Crystal record: TaWRu4 (Cmmm)

TaWRu4 was modelled from TaWMo4 (Cmmm; itself a constructed crystal) by replacing Mo by Ru.

How was it computed?
We optimised the atoms and lattice with plane-wave PBEsol, keeping the symmetry. For comparison we relaxed it with the hybrid HSE06 and the machine-learned potential PET-OMat-S.

Computing times, on virtual CPUs of a shared Intel Xeon server
Method | k-points | One run
PBEsol | 9×9×8 | 91 s on 1 CPU
r2SCAN | 9×9×8 | 72 s on 1 CPU
HSE06 | 7×7×7 | 51 s on 4 CPUs
HSE12s | 7×7×7 | 75 s on 4 CPUs
PET-OMat-S | n/a | under 1 s on 1 CPU
PBEsol+DMFT (w2dynamics) | 8×8×8 | not given
One run is the wall time to compute the 6-atom cell from scratch, at fixed geometry with those k-points, plus any analysis of its bands, orbitals and charges, which differs between methods. DMFT's k-points and times are for primitive cells, which can have fewer atoms, and one run covers its bands and all the iterations of its loop.

A machine-learned potential finds that this structure, once disturbed, distorts and gains at least 158 meV per atom. PBEsol: This metal's phonons change too much with the k-mesh or smearing to give. HSE06 tends to make a metal's bands too wide and its moments too large, so a GGA is often nearer to measurement. The density of states is a broadened average over interpolated bands, and can be 20% or more from the value at the Fermi level itself.

Where are the atoms?
The crystal is orthorhombic (Cmmm). Its primitive cell in fractional coordinates:
a, b, c = 5.228, 5.228, 4.339 Å; α, β, γ = 90°, 90°, 130.92°
Ru 0.6522 0.3478 0
Ru 0.3478 0.6522 0
Ru 0.8471 0.1529 0.5
Ru 0.1529 0.8471 0.5
Ta 0 0 0
W 0.5 0.5 0.5

What is known of its stability?
At 0 K, PET-OMat-S finds it unstable, with imaginary vibration in a supercell of 48 atoms (down to 85i cm⁻¹). In PBEsol it is unstable against its elements.

What does the calculation predict?
Property | PBEsol | HSE06 | PET-OMat-S
Formation energy (eV/atom) | 0.156 | −0.014 | 0.104
Volume per atom (Å³) | 14.93 | 15.01 | 15.40
Bulk modulus (GPa) | 268 | n/a | 233
Density of states at E_F (states/eV per atom) | 1.10 | 0.40 | n/a
Shear modulus (GPa) | 68 | n/a | 63

It has no band gap in PBEsol, and the states at the Fermi level are mainly Ru d. It has none in HSE06 or HSE12s either. r2SCAN in a DFT program disagrees on the shear modulus, giving 86 GPa. Dynamical mean-field theory (PBEsol+DMFT in w2dynamics; U = 4.7 eV and J = 0.62 eV on Ru d) describes the paramagnet at 600 K. Such results depend on U and J. The paramagnet is a Fermi liquid. It has a mass enhancement of 1.2 and no large unscreened d moment.